Relaxed structures from a DFT study of an O vacancy holding one H in amorphous InGaZnO4

They can include metastable forms and reference structures, such as a clean host or a free molecule. Learned potentials proposed many of the starting structures, and made any amorphous part.

A periodic cell (Ga24HIn24O95Zn24, charge +1), relaxed in r2SCAN:
168
Lattice="12.747 0 0 0 12.747 0 0 0 12.747" pbc="T T T"
O 6.916 2.812 0.078
O 3.768 6.991 0.133
In 8.855 1.734 0.16
O 9.977 3.467 0.211
In 6.989 10.091 0.207
O 10.367 7.028 0.306
O 8.169 12.291 0.286
O 6.757 5.65 0.356
Zn 5.142 1.986 0.468
O 5.963 8.28 0.61
Ga 9.956 11.507 0.598
O 11.211 0.166 0.669
O 9.042 9.656 0.67
In 3.319 11.61 0.675
In 0.147 3.18 0.771
O 0.993 6.738 1.109
O 1.483 12.6 1.125
Zn 3.889 8.679 1.302
O 12.428 10.31 1.369
O 3.951 0.808 1.476
Zn 3.366 4.024 1.723
Zn 6.964 7.054 1.713
Zn 6.758 4.188 1.813
Zn 10.116 3.987 2.046
O 5.083 3.242 2.094
Ga 10.32 6.968 2.13
Zn 12.402 12.239 2.145
O 8.307 1.693 2.206
O 1.768 2.957 2.167
Ga 2.164 1.133 2.332
O 11.59 2.718 2.351
O 7.008 10.346 2.389
O 3.846 10.442 2.448
O 9.631 11.467 2.53
In 7.766 12.476 2.494
O 11.258 5.499 2.617
O 8.533 7.281 2.742
O 8.353 4.401 2.922
In 8.943 9.416 2.869
O 3.449 7.772 2.975
O 10.903 8.475 3.002
Ga 12.364 9.565 3.046
In 1.51 6.859 3.102
Zn 5.068 1.591 3.21
O 6.184 6.022 3.24
Ga 5.446 10.639 3.34
O 0.581 0.834 3.447
O 3.014 5.167 3.374
O 5.891 12.457 3.586
Ga 4.457 6.4 3.694
O 3.218 1.527 3.945
O 1.09 8.827 3.901
O 11.974 11.137 3.92
Ga 11.945 2.139 4.058
In 8.426 2.546 4.139
Ga 8.007 5.884 4.206
Zn 2.942 9.632 4.156
In 2.317 3.453 4.517
O 8.359 0.277 4.612
In 11.431 5.233 4.684
O 5.083 9.544 4.747
In 10.07 11.727 4.665
O 6.413 2.047 4.79
O 10.298 3.3 4.792
O 0.515 6.306 4.868
O 8.964 9.855 4.893
Zn 0.36 12.322 4.941
O 0.283 3.432 5.001
O 9.693 6.367 5
O 2.283 11.501 5.015
O 11.278 0.764 5.131
Ga 3.191 0.321 5.347
Ga 6.6 0.223 5.378
O 4.462 6.898 5.449
O 7.637 4.499 5.542
O 3.975 3.634 5.801
Zn 5.889 3.594 5.837
O 7.356 7.191 5.822
Ga 5.756 8.205 5.838
O 4.806 12.649 6.024
In 0.533 7.946 6.14
In 9.515 8.183 6.077
O 11.553 9.032 6.188
O 2.252 1.349 6.559
Zn 9.624 3.862 6.629
Zn 3.795 5.521 6.573
O 2.25 9.062 6.596
Zn 1.8 10.875 6.834
O 10.106 11.697 6.817
O 11.451 4.904 6.861
O 0.127 12.008 6.935
Ga 0.212 3.801 6.993
O 1.942 4.491 7.022
Ga 7.34 5.694 7.111
O 7.037 12.203 7.065
In 10.897 0.882 7.246
O 5.656 4.927 7.397
Zn 11.619 10.536 7.374
O 9.295 2.121 7.531
O 12.592 2.083 7.582
O 5.547 8.804 7.553
Ga 8.495 11.282 7.621
In 3.222 2.846 7.789
O 8.418 9.439 7.775
Ga 1.153 0.624 7.914
O 10.176 7.248 7.984
In 5.135 12.313 8.043
O 8.68 4.777 8.089
O 3.457 6.767 8.195
In 3.604 8.877 8.211
O 0.359 7.143 8.277
O 4.782 1.626 8.385
O 2.269 11.898 8.434
Ga 11.59 5.966 8.487
O 7.053 6.794 8.787
Zn 10.031 9.033 8.889
O 0.142 4.442 8.965
In 1.85 5.625 9.001
H 11.42 9.93 8.961
In 5.13 5.92 9.198
O 4.619 10.654 9.196
O 11.658 0.462 9.341
O 1.81 1.782 9.303
In 6.852 8.884 9.291
O 8.98 11.689 9.328
In 8.821 2.837 9.423
O 3.487 4.294 9.363
In 8.947 6.337 9.613
O 2.204 9.312 9.769
In 12.575 2.476 9.884
Ga 5.53 1.863 10.041
Zn 0.562 8.145 9.986
O 6.857 3.076 10.062
Ga 2.061 11.167 10.131
O 6.049 0.091 10.151
O 10.702 3.192 10.185
O 10.942 6.021 10.262
Ga 10.372 12.398 10.326
O 8.91 8.354 10.37
O 5.103 7.807 10.532
O 6.83 10.345 10.828
Zn 7.795 12.205 10.822
O 9.098 1.034 10.912
O 1.881 6.741 10.856
Ga 5.089 11.371 10.884
O 8.649 4.789 10.997
Zn 2.512 1.277 11.082
O 5.389 5.145 11.122
Zn 3.734 4.011 11.238
O 0.597 11.299 11.195
O 3.269 12.165 11.179
Zn 3.27 8.374 11.251
O 4.286 2.144 11.415
Ga 10.568 4.505 11.487
O 12.331 8.423 11.598
O 10.424 11.013 11.578
Ga 7.013 4.268 11.656
O 0.686 1.878 11.838
In 10.254 8.824 11.906
Ga 5.48 6.799 12.176
Zn 0.074 0.024 12.296
O 12.319 4.707 12.257
Ga 2.165 6.125 12.591
Zn 12.208 6.633 12.567
Zn 0.676 9.828 12.563
O 2.609 4.361 12.719
O 2.679 9.608 12.701
O 5.264 11.259 12.713

A periodic cell (Ga24HIn24O95Zn24, charge +1), relaxed in HSE06:
168
Lattice="12.747 0 0 0 12.747 0 0 0 12.747" pbc="T T T"
In 8.805 1.748 0.146
O 6.897 2.825 0.068
O 3.768 7.008 0.104
O 9.935 3.46 0.207
In 6.979 10.087 0.199
O 10.369 7.057 0.325
O 8.162 12.307 0.289
O 6.739 5.651 0.352
Zn 5.117 1.995 0.468
O 5.969 8.279 0.605
Ga 9.937 11.527 0.584
O 11.235 0.129 0.678
O 9.03 9.674 0.658
In 3.334 11.606 0.677
In 0.137 3.156 0.76
O 1.007 6.711 1.125
O 1.512 12.6 1.119
Zn 3.896 8.675 1.301
O 12.496 10.29 1.408
O 3.964 0.793 1.501
Zn 3.342 4.02 1.745
Zn 6.957 7.045 1.716
Zn 6.745 4.186 1.806
Zn 10.115 3.99 2.036
O 1.754 2.938 2.121
O 5.071 3.239 2.09
Ga 10.305 6.98 2.143
Zn 12.426 12.209 2.142
O 8.28 1.687 2.193
Ga 2.168 1.136 2.331
O 11.591 2.72 2.341
O 3.868 10.438 2.45
O 7.011 10.351 2.38
O 9.624 11.468 2.524
In 7.77 12.473 2.492
O 11.226 5.507 2.632
O 8.524 7.298 2.744
O 8.337 4.398 2.927
In 8.944 9.428 2.86
O 3.446 7.745 2.963
O 10.896 8.489 2.995
In 1.513 6.856 3.114
Ga 12.367 9.556 3.073
Zn 5.062 1.595 3.217
O 6.177 6.028 3.252
Ga 5.462 10.635 3.348
O 0.586 0.825 3.436
O 3.005 5.152 3.412
O 5.907 12.451 3.593
Ga 4.452 6.394 3.709
O 1.101 8.818 3.913
O 11.967 11.127 3.936
O 3.206 1.552 3.959
Ga 11.961 2.138 4.038
In 8.434 2.539 4.112
Zn 2.937 9.654 4.127
Ga 8 5.881 4.209
O 8.367 0.283 4.596
In 2.33 3.462 4.581
In 11.414 5.235 4.685
O 5.095 9.539 4.749
In 10.069 11.734 4.653
O 6.434 2.056 4.787
O 10.284 3.306 4.779
O 0.487 6.322 4.86
O 8.986 9.854 4.881
Zn 0.358 12.326 4.933
O 0.292 3.422 4.993
O 9.685 6.377 4.995
O 2.3 11.513 5.021
O 11.271 0.776 5.114
Ga 6.612 0.233 5.366
Ga 3.199 0.335 5.354
O 4.462 6.898 5.457
O 7.641 4.516 5.559
O 3.994 3.627 5.842
O 7.354 7.201 5.835
Zn 5.909 3.591 5.858
Ga 5.753 8.206 5.851
O 4.817 12.68 6.027
In 9.522 8.185 6.064
In 0.532 7.933 6.157
O 11.557 9.01 6.202
O 2.261 1.346 6.574
Zn 9.604 3.866 6.619
Zn 3.821 5.521 6.599
O 2.218 9.06 6.646
Zn 1.801 10.886 6.832
O 10.102 11.712 6.8
O 11.45 4.894 6.852
O 0.123 12.018 6.914
Ga 0.206 3.792 6.989
O 1.938 4.47 7.006
O 7.046 12.202 7.046
Ga 7.351 5.71 7.12
In 10.896 0.888 7.224
Zn 11.615 10.548 7.348
O 5.67 4.951 7.417
O 9.31 2.127 7.538
O 12.586 2.076 7.572
O 5.536 8.789 7.572
Ga 8.502 11.286 7.613
In 3.216 2.838 7.809
O 8.418 9.448 7.773
Ga 1.141 0.621 7.912
O 10.172 7.237 7.971
In 5.168 12.333 8.034
O 8.679 4.78 8.098
O 3.451 6.766 8.212
In 3.599 8.876 8.219
O 0.357 7.123 8.281
O 4.782 1.628 8.4
Ga 11.586 5.953 8.477
O 2.215 11.89 8.451
O 7.07 6.805 8.8
Zn 10.034 9.013 8.877
O 0.146 4.427 8.952
In 1.845 5.614 8.998
H 11.411 9.947 8.952
In 5.137 5.949 9.197
O 4.602 10.692 9.168
O 11.645 0.467 9.326
O 1.797 1.786 9.296
In 6.872 8.879 9.284
O 8.971 11.714 9.312
In 8.832 2.837 9.417
O 3.479 4.301 9.351
In 8.957 6.335 9.615
O 2.221 9.303 9.783
In 12.564 2.466 9.871
Ga 5.542 1.862 10.047
Zn 0.572 8.127 10
O 6.883 3.056 10.07
Ga 2.058 11.157 10.14
O 6.051 0.091 10.152
O 10.7 3.178 10.193
O 10.939 5.994 10.246
Ga 10.362 12.405 10.315
O 8.934 8.346 10.373
O 5.115 7.808 10.529
O 6.821 10.333 10.815
Zn 7.794 12.198 10.815
O 9.096 1.032 10.919
O 1.866 6.718 10.857
Ga 5.082 11.373 10.864
O 8.65 4.804 11.001
Zn 2.511 1.275 11.064
O 5.409 5.155 11.098
Zn 3.756 4.023 11.226
O 0.6 11.285 11.203
O 3.265 12.162 11.178
Zn 3.275 8.37 11.258
O 4.287 2.148 11.405
Ga 10.56 4.49 11.489
Ga 7.019 4.275 11.648
O 12.322 8.419 11.604
O 10.403 11.022 11.567
O 0.671 1.877 11.822
In 10.253 8.833 11.913
Ga 5.484 6.805 12.168
Zn 0.092 0.016 12.302
O 12.288 4.698 12.289
Ga 2.172 6.123 12.593
Zn 12.201 6.63 12.598
Zn 0.686 9.817 12.57
O 2.65 4.378 12.716
O 2.696 9.616 12.708
O 5.263 11.25 12.69

A periodic cell (Ga24HIn24O95Zn24, net moment 1 μB), relaxed in r2SCAN:
168
Lattice="12.747 0 0 0 12.747 0 0 0 12.747" pbc="T T T"
In 8.716 1.83 0.138
O 6.815 2.944 0.088
O 9.969 3.482 0.223
O 3.808 7.026 0.18
In 7.052 10.16 0.169
O 6.797 5.737 0.31
O 10.464 6.979 0.285
O 8.242 12.281 0.266
Zn 5.098 2.045 0.477
O 5.998 8.359 0.592
Ga 9.997 11.504 0.561
In 3.347 11.621 0.649
O 11.282 0.101 0.65
O 9.086 9.643 0.667
In 0.147 3.172 0.771
O 0.989 6.732 1.083
O 1.509 12.599 1.116
Zn 3.904 8.715 1.299
O 12.5 10.267 1.349
O 3.96 0.825 1.477
Zn 3.365 4.027 1.749
Zn 6.995 7.122 1.687
Zn 6.73 4.266 1.791
Zn 10.128 3.994 2.05
O 5.08 3.27 2.149
Ga 10.383 6.96 2.104
Zn 12.438 12.208 2.131
O 8.223 1.717 2.186
O 1.763 2.956 2.177
Ga 2.176 1.131 2.338
O 11.585 2.698 2.348
O 7.046 10.37 2.372
O 3.876 10.459 2.426
O 9.676 11.466 2.523
In 7.816 12.474 2.49
O 11.285 5.484 2.63
O 8.58 7.277 2.71
O 8.352 4.419 2.9
In 8.982 9.416 2.852
O 3.448 7.791 2.972
O 10.94 8.467 2.987
Ga 12.402 9.555 3.031
In 1.509 6.863 3.078
Zn 5.085 1.594 3.218
O 6.193 6.065 3.195
Ga 5.477 10.655 3.315
O 0.59 0.833 3.442
O 3.009 5.182 3.378
O 5.92 12.468 3.579
Ga 4.462 6.415 3.672
O 1.111 8.824 3.911
O 12.01 11.133 3.892
O 3.227 1.526 3.953
Ga 11.941 2.132 4.06
In 8.409 2.575 4.124
Ga 8.029 5.901 4.183
Zn 2.974 9.633 4.162
In 2.306 3.452 4.522
O 8.39 0.281 4.599
In 11.44 5.235 4.696
O 5.111 9.545 4.712
In 10.108 11.714 4.666
O 6.425 2.051 4.809
O 10.287 3.311 4.782
O 0.524 6.304 4.852
O 8.978 9.852 4.878
Zn 0.392 12.321 4.923
O 0.271 3.428 5.008
O 9.706 6.379 5.005
O 2.331 11.492 5.001
O 11.268 0.769 5.137
Ga 6.632 0.225 5.374
Ga 3.204 0.326 5.366
O 4.481 6.895 5.433
O 7.621 4.518 5.508
O 3.961 3.643 5.794
Zn 5.876 3.599 5.837
O 7.374 7.21 5.8
Ga 5.769 8.211 5.814
O 4.833 12.654 6.022
In 0.549 7.95 6.119
In 9.536 8.198 6.081
O 11.556 9.027 6.162
O 2.232 1.35 6.558
Zn 9.637 3.85 6.633
Zn 3.776 5.534 6.565
O 2.282 9.055 6.57
Zn 1.812 10.867 6.827
O 10.171 11.638 6.816
O 11.447 4.913 6.872
O 0.168 12.016 6.863
Ga 0.208 3.809 7.014
O 1.932 4.505 7.02
Ga 7.335 5.71 7.081
O 7.084 12.232 7.069
In 10.875 0.861 7.266
O 5.651 4.944 7.362
Zn 11.721 10.47 7.436
O 9.291 2.132 7.539
O 5.558 8.817 7.521
O 12.555 2.097 7.604
Ga 8.539 11.309 7.639
In 3.191 2.853 7.787
O 8.381 9.479 7.808
Ga 1.111 0.606 7.92
O 10.195 7.297 8.013
In 5.165 12.346 8.044
O 8.682 4.805 8.053
O 3.472 6.772 8.194
O 0.372 7.125 8.232
In 3.632 8.882 8.195
O 4.767 1.654 8.364
O 2.298 11.912 8.415
Ga 11.602 5.971 8.497
H 12.695 9.849 8.672
O 7.039 6.802 8.767
Zn 9.971 9.055 8.933
O 0.152 4.455 8.978
In 1.845 5.676 9.041
In 5.136 5.89 9.187
O 4.688 10.661 9.189
O 11.806 0.301 9.263
O 1.798 1.785 9.293
In 6.809 8.905 9.305
O 9.134 11.86 9.291
In 8.745 2.858 9.432
O 3.473 4.303 9.357
In 8.93 6.33 9.599
Zn 0.432 8.491 9.705
O 2.28 9.329 9.767
In 12.577 2.478 9.891
O 6.705 3.284 9.946
Ga 5.541 1.914 10.015
Ga 10.871 11.635 9.96
O 6.065 0.14 10.092
Ga 2.091 11.178 10.104
O 10.694 3.14 10.17
O 10.926 5.998 10.262
O 8.85 8.312 10.408
O 5.123 7.868 10.521
Zn 7.936 12.324 10.748
O 6.926 10.441 10.792
O 8.634 1.357 10.912
O 1.939 6.733 10.891
Ga 5.159 11.418 10.86
O 8.638 4.762 10.966
Zn 2.528 1.287 11.055
O 0.562 11.285 11.116
Zn 3.718 4.025 11.231
O 5.321 5.226 11.151
Zn 3.235 8.356 11.238
O 3.275 12.175 11.165
O 4.283 2.158 11.401
Ga 10.56 4.459 11.47
O 12.361 8.407 11.463
Ga 6.96 4.334 11.608
O 10.495 10.862 11.571
O 0.705 1.871 11.834
In 10.263 8.735 11.905
O 12.331 4.658 12.207
Ga 5.5 6.883 12.165
Zn 0.117 0.016 12.275
Zn 12.29 6.605 12.371
Zn 0.683 9.776 12.511
Ga 2.224 6.136 12.616
O 2.63 4.362 12.745
O 2.683 9.628 12.685
O 5.3 11.303 12.688

A periodic cell (Ga24HIn24O95Zn24, net moment 1 μB), relaxed in HSE06:
168
Lattice="12.747 0 0 0 12.747 0 0 0 12.747" pbc="T T T"
In 8.694 1.845 0.137
O 6.807 2.951 0.086
O 3.809 7.064 0.13
O 9.973 3.468 0.216
In 7.042 10.16 0.163
O 6.775 5.734 0.312
O 10.471 7.003 0.301
O 8.231 12.28 0.265
Zn 5.069 2.059 0.481
O 6.014 8.356 0.585
Ga 9.98 11.513 0.55
O 11.291 0.072 0.652
O 9.076 9.655 0.658
In 3.354 11.622 0.654
In 0.08 3.129 0.75
O 1.016 6.702 1.102
O 1.527 12.6 1.106
Zn 3.903 8.712 1.298
O 12.547 10.252 1.378
O 3.962 0.813 1.508
Zn 6.988 7.11 1.692
Zn 3.311 4.004 1.792
Zn 6.704 4.266 1.792
Zn 10.112 3.997 2.043
O 1.711 2.929 2.075
O 5.057 3.266 2.14
Ga 10.371 6.965 2.115
Zn 12.456 12.18 2.121
O 8.213 1.699 2.172
Ga 2.164 1.149 2.329
O 11.551 2.683 2.345
O 3.889 10.448 2.43
O 7.046 10.373 2.368
O 9.666 11.464 2.518
In 7.814 12.466 2.486
O 11.252 5.483 2.64
O 8.573 7.288 2.711
In 8.984 9.423 2.841
O 8.33 4.408 2.906
O 3.45 7.742 2.951
O 10.935 8.476 2.977
Ga 12.405 9.544 3.05
In 1.515 6.848 3.093
Zn 5.064 1.603 3.229
O 6.189 6.061 3.209
Ga 5.486 10.652 3.322
O 0.585 0.821 3.425
O 2.995 5.147 3.444
O 5.926 12.464 3.584
Ga 4.457 6.393 3.69
O 1.126 8.813 3.909
O 12 11.12 3.904
O 3.196 1.585 3.968
Ga 11.951 2.121 4.04
In 8.423 2.554 4.095
Zn 2.969 9.653 4.14
Ga 8.027 5.892 4.186
O 8.391 0.275 4.579
In 2.317 3.485 4.679
In 11.425 5.223 4.694
O 5.117 9.542 4.715
In 10.104 11.716 4.656
O 6.454 2.059 4.801
O 10.262 3.311 4.782
O 0.493 6.32 4.843
O 9.002 9.843 4.864
Zn 0.392 12.318 4.907
O 0.257 3.418 4.992
O 9.702 6.383 4.992
O 2.348 11.515 5.003
O 11.257 0.773 5.121
Ga 6.637 0.235 5.361
Ga 3.207 0.356 5.364
O 4.487 6.894 5.438
O 7.634 4.541 5.535
O 7.378 7.226 5.812
Ga 5.77 8.213 5.824
O 4.021 3.629 5.87
Zn 5.926 3.595 5.873
O 4.837 12.7 6.024
In 0.554 7.94 6.13
In 9.551 8.194 6.061
O 11.565 9.004 6.167
O 2.238 1.363 6.567
Zn 9.607 3.85 6.63
Zn 3.834 5.531 6.602
O 2.26 9.058 6.597
Zn 1.819 10.881 6.821
O 10.16 11.654 6.803
O 0.169 12.027 6.841
O 1.926 4.446 6.942
O 11.441 4.906 6.864
Ga 0.191 3.799 7.016
O 7.084 12.232 7.05
Ga 7.357 5.739 7.097
In 10.872 0.866 7.244
O 5.681 4.981 7.399
Zn 11.727 10.483 7.395
O 5.541 8.794 7.537
O 9.303 2.133 7.556
O 12.546 2.088 7.599
Ga 8.539 11.316 7.635
In 3.193 2.844 7.821
O 8.369 9.494 7.814
Ga 1.103 0.605 7.912
O 10.187 7.293 7.993
In 5.189 12.366 8.035
O 8.686 4.813 8.07
O 3.457 6.773 8.202
O 0.371 7.113 8.231
In 3.622 8.885 8.195
O 4.766 1.649 8.393
O 2.263 11.912 8.421
Ga 11.595 5.971 8.476
H 12.688 9.865 8.672
O 7.066 6.825 8.783
Zn 9.96 9.041 8.922
O 0.174 4.444 8.951
In 1.838 5.683 9.052
O 11.796 0.289 9.242
In 5.148 5.948 9.187
O 4.673 10.698 9.159
O 1.788 1.786 9.285
O 3.457 4.322 9.339
In 6.822 8.907 9.299
O 9.116 11.868 9.287
In 8.763 2.844 9.443
In 8.944 6.328 9.607
Zn 0.426 8.499 9.709
O 2.295 9.328 9.77
In 12.572 2.466 9.873
Ga 5.556 1.905 10.033
O 6.737 3.255 9.965
Ga 10.845 11.649 9.953
O 6.073 0.134 10.102
Ga 2.091 11.176 10.104
O 10.705 3.137 10.168
O 10.93 5.976 10.233
O 8.881 8.303 10.417
O 5.135 7.872 10.507
O 6.907 10.421 10.788
Ga 5.151 11.415 10.845
Zn 7.932 12.329 10.754
O 8.655 1.356 10.927
O 1.922 6.72 10.896
Zn 2.525 1.287 11.045
O 8.649 4.775 10.98
O 5.359 5.243 11.115
O 0.574 11.277 11.12
Zn 3.759 4.041 11.21
Zn 3.229 8.355 11.244
O 3.274 12.175 11.161
O 4.283 2.162 11.396
Ga 10.566 4.453 11.463
O 12.357 8.406 11.473
Ga 6.972 4.336 11.606
O 10.49 10.867 11.563
O 0.676 1.865 11.807
In 10.268 8.744 11.914
O 12.315 4.657 12.226
Ga 5.51 6.893 12.154
Zn 0.123 0.006 12.275
Zn 12.294 6.607 12.41
Zn 0.69 9.778 12.516
Ga 2.241 6.13 12.617
O 2.72 4.392 12.743
O 2.692 9.643 12.692
O 5.29 11.292 12.672

A periodic cell (Ga24HIn24O95Zn24, charge -1), relaxed in r2SCAN:
168
Lattice="12.747 0 0 0 12.747 0 0 0 12.747" pbc="T T T"
O 2.618 4.335 0.021
O 6.793 2.962 0.099
In 8.695 1.849 0.151
O 9.939 3.505 0.239
In 7.05 10.156 0.166
O 6.805 5.74 0.319
O 3.825 6.988 0.257
O 10.52 7.021 0.253
O 8.234 12.297 0.261
Zn 5.086 2.049 0.485
Ga 9.99 11.523 0.535
O 11.291 0.104 0.647
O 5.997 8.361 0.608
O 9.078 9.646 0.656
In 3.348 11.609 0.66
In 0.162 3.164 0.767
O 0.976 6.741 1.082
O 1.512 12.593 1.115
Zn 3.885 8.706 1.338
O 12.511 10.253 1.314
O 3.96 0.822 1.487
Zn 7.001 7.127 1.695
Zn 3.364 4.015 1.772
Zn 6.725 4.27 1.8
Zn 10.132 3.996 2.069
Ga 10.41 6.97 2.067
Zn 12.447 12.21 2.116
O 8.202 1.717 2.193
O 1.763 2.944 2.192
O 5.079 3.265 2.171
Ga 2.17 1.117 2.349
O 11.593 2.703 2.346
O 7.038 10.369 2.37
O 3.857 10.454 2.452
O 9.668 11.47 2.508
In 7.806 12.469 2.489
O 11.283 5.491 2.633
O 8.602 7.264 2.692
In 8.986 9.412 2.836
O 8.346 4.411 2.912
O 3.44 7.791 3.019
O 10.944 8.473 2.969
Ga 12.405 9.562 3.003
In 1.498 6.866 3.082
Zn 5.071 1.583 3.234
O 6.197 6.072 3.2
Ga 5.466 10.644 3.318
O 3.006 5.176 3.391
O 0.588 0.825 3.453
O 5.908 12.46 3.583
Ga 4.462 6.408 3.687
O 1.09 8.823 3.903
O 12.002 11.141 3.863
O 3.216 1.506 3.968
Ga 11.942 2.13 4.061
In 8.405 2.563 4.138
Ga 8.042 5.895 4.187
Zn 2.971 9.601 4.293
In 2.303 3.438 4.543
O 8.371 0.28 4.59
In 11.439 5.247 4.702
O 5.134 9.543 4.73
In 10.098 11.71 4.661
O 6.416 2.048 4.822
O 10.282 3.324 4.775
O 0.52 6.314 4.859
O 8.962 9.84 4.857
Zn 0.356 12.313 4.947
O 0.266 3.431 5.013
O 9.704 6.385 5.015
O 11.248 0.778 5.128
O 2.271 11.481 5.072
Ga 6.612 0.216 5.373
Ga 3.16 0.307 5.392
O 4.512 6.876 5.449
O 7.614 4.52 5.517
O 3.96 3.648 5.806
Zn 5.872 3.601 5.848
O 7.385 7.208 5.819
Ga 5.787 8.207 5.828
O 4.804 12.661 6.02
In 0.547 7.983 6.11
In 9.53 8.213 6.097
O 11.538 9.036 6.173
O 2.378 9.031 6.433
O 2.214 1.378 6.563
Zn 9.654 3.842 6.641
Zn 3.771 5.537 6.584
O 10.126 11.646 6.778
O 11.446 4.917 6.876
Zn 1.683 10.79 6.899
O 0.104 12.066 6.896
Ga 0.204 3.811 7.031
O 1.928 4.509 7.029
Ga 7.337 5.704 7.095
O 7.046 12.209 7.055
In 10.878 0.819 7.293
O 5.65 4.945 7.383
O 9.306 2.133 7.54
O 5.571 8.811 7.537
O 12.538 2.106 7.617
Zn 11.702 10.412 7.564
Ga 8.522 11.313 7.635
In 3.181 2.859 7.806
O 8.397 9.475 7.815
Ga 1.103 0.609 7.922
O 10.197 7.293 8.027
In 5.136 12.352 8.043
O 8.69 4.805 8.06
O 3.466 6.78 8.207
O 0.374 7.131 8.223
In 3.631 8.892 8.161
H 0.501 9.779 8.173
O 4.764 1.664 8.371
O 2.321 11.921 8.394
Ga 11.606 5.981 8.501
O 7.042 6.796 8.785
Zn 10.057 9.101 8.931
O 0.148 4.454 8.989
In 1.832 5.693 9.061
In 5.132 5.899 9.208
O 4.677 10.672 9.193
O 11.779 0.294 9.307
O 1.791 1.78 9.301
In 6.846 8.902 9.307
O 9.096 11.942 9.257
In 8.738 2.866 9.424
O 3.461 4.313 9.367
In 8.947 6.35 9.604
Zn 0.394 8.648 9.566
O 2.325 9.322 9.771
Ga 10.856 11.475 9.817
In 12.541 2.435 9.889
O 6.692 3.306 9.941
Ga 5.544 1.92 10.023
O 6.065 0.146 10.092
Ga 2.15 11.18 10.086
O 10.678 3.147 10.184
O 10.943 6 10.279
O 8.88 8.335 10.389
O 5.129 7.853 10.548
Zn 7.955 12.35 10.742
O 6.924 10.439 10.792
O 8.568 1.41 10.93
O 1.98 6.696 10.931
Ga 5.174 11.422 10.862
O 8.633 4.785 10.971
Zn 2.518 1.284 11.066
O 0.619 11.257 11.097
Zn 3.701 4.027 11.241
O 5.306 5.222 11.172
Zn 3.234 8.335 11.238
O 3.297 12.184 11.174
O 4.277 2.161 11.406
O 12.39 8.433 11.361
Ga 10.552 4.461 11.483
Ga 6.956 4.342 11.608
O 10.485 10.893 11.554
O 0.693 1.851 11.836
In 10.293 8.781 11.884
O 12.323 4.656 12.219
Zn 12.318 6.617 12.247
Ga 5.495 6.879 12.191
Zn 0.079 12.726 12.22
Zn 0.706 9.757 12.481
Ga 2.237 6.12 12.661
O 2.704 9.604 12.695
O 5.303 11.306 12.694
